Relaxed crystal structures

CrFeB8 (P21/c), no spin, relaxed in r2SCAN:
{"group": "P2_1/c", "cell": {"a": 5.832, "b": 5.342, "c": 5.476, "beta": 121.99}, "sites": [["Cr", "2a", 0, 0, 0], ["Fe", "2b", 0.5, 0, 0], ["B", "4e", 0.0753, 0.6299, 0.1586], ["B", "4e", 0.5831, 0.6281, 0.1623], ["B", "4e", 0.1138, 0.3163, 0.2337], ["B", "4e", 0.6228, 0.3138, 0.2395]]}

ScBe2B12 (Fm-3m), relaxed in r2SCAN:
{"group": "Fm-3m", "cell": {"a": 7.53}, "sites": [["Sc", "4a", 0, 0, 0], ["Be", "8c", 0.25, 0.25, 0.25], ["B", "48i", 0.5, 0.1709, 0.1709]]}

CrB5 (P-6m2), relaxed in r2SCAN:
{"group": "P-6m2", "cell": {"a": 5.13, "c": 5.998}, "sites": [["Cr", "1a", 0, 0, 0], ["Cr", "1c", "1/3", "2/3", 0], ["Cr", "1f", "2/3", "1/3", 0.5], ["B", "3k", 0.118, 0.882, 0.5], ["B", "12o", 0.3325, -0.0025, 0.2442]]}

Mn3BeB16 (P2/m), relaxed in r2SCAN:
{"group": "P2/m", "cell": {"a": 4.618, "b": 5.871, "c": 5.271, "beta": 89.91}, "sites": [["Be", "1a", 0, 0, 0], ["Mn", "1b", 0, 0.5, 0], ["Mn", "2l", 0.5, 0.2481, 0.5], ["B", "2m", 0.1541, 0, 0.375], ["B", "2m", 0.2385, 0, 0.7007], ["B", "2n", 0.1604, 0.5, 0.3727], ["B", "2n", 0.2424, 0.5, 0.6887], ["B", "4o", 0.3416, 0.2487, 0.8752], ["B", "4o", 0.257, 0.2542, 0.1901]]}

Mn3FeB16 (P2/m), relaxed in r2SCAN:
{"group": "P2/m", "cell": {"a": 4.587, "b": 5.888, "c": 5.32, "beta": 89.92}, "sites": [["Fe", "1a", 0, 0, 0], ["Mn", "1b", 0, 0.5, 0], ["Mn", "2l", 0.5, 0.2477, 0.5], ["B", "2m", 0.1603, 0, 0.3737], ["B", "2m", 0.2398, 0, 0.6864], ["B", "2n", 0.1642, 0.5, 0.3711], ["B", "2n", 0.2382, 0.5, 0.6852], ["B", "4o", 0.337, 0.2502, 0.8709], ["B", "4o", 0.261, 0.25, 0.1858]]}

Mn3FeB16 (P2/m), relaxed in r2SCAN:
{"group": "P2/m", "cell": {"a": 9.138, "b": 2.961, "c": 5.308, "beta": 90.09}, "sites": [["Fe", "1a", 0, 0, 0], ["Mn", "1d", 0.5, 0, 0], ["Mn", "2n", 0.2483, 0.5, 0.5], ["B", "2m", 0.0829, 0, 0.369], ["B", "2m", 0.5835, 0, 0.3689], ["B", "2m", 0.1184, 0, 0.6858], ["B", "2m", 0.6187, 0, 0.6842], ["B", "2n", 0.1651, 0.5, 0.8697], ["B", "2n", 0.6674, 0.5, 0.8688], ["B", "2n", 0.1301, 0.5, 0.1828], ["B", "2n", 0.6317, 0.5, 0.1841]]}

Mn3FeB16 (P2/m), relaxed in r2SCAN:
{"group": "P2/m", "cell": {"a": 6.999, "b": 2.961, "c": 7.008, "beta": 98.55}, "sites": [["Fe", "1a", 0, 0, 0], ["Mn", "1g", 0.5, 0, 0.5], ["Mn", "1e", 0.5, 0.5, 0], ["Mn", "1f", 0, 0.5, 0.5], ["B", "2m", 0.2671, 0, 0.8996], ["B", "2m", 0.7681, 0, 0.3979], ["B", "2m", 0.4612, 0, 0.7764], ["B", "2m", 0.9609, 0, 0.2756], ["B", "2n", 0.602, 0.5, 0.7324], ["B", "2n", 0.0999, 0.5, 0.2309], ["B", "2n", 0.2218, 0.5, 0.0395], ["B", "2n", 0.7234, 0.5, 0.5388]]}

Mn3FeB16 (P2/m), relaxed in r2SCAN:
{"group": "P2/m", "cell": {"a": 4.569, "b": 2.961, "c": 10.616, "beta": 90.07}, "sites": [["Fe", "1a", 0, 0, 0], ["Mn", "1c", 0, 0, 0.5], ["Mn", "2n", 0.4987, 0.5, 0.2486], ["B", "2m", 0.1652, 0, 0.1837], ["B", "2m", 0.1673, 0, 0.6853], ["B", "2m", 0.2365, 0, 0.3421], ["B", "2m", 0.238, 0, 0.8429], ["B", "2n", 0.3332, 0.5, 0.4346], ["B", "2n", 0.3325, 0.5, 0.9348], ["B", "2n", 0.2596, 0.5, 0.091], ["B", "2n", 0.2639, 0.5, 0.5925]]}
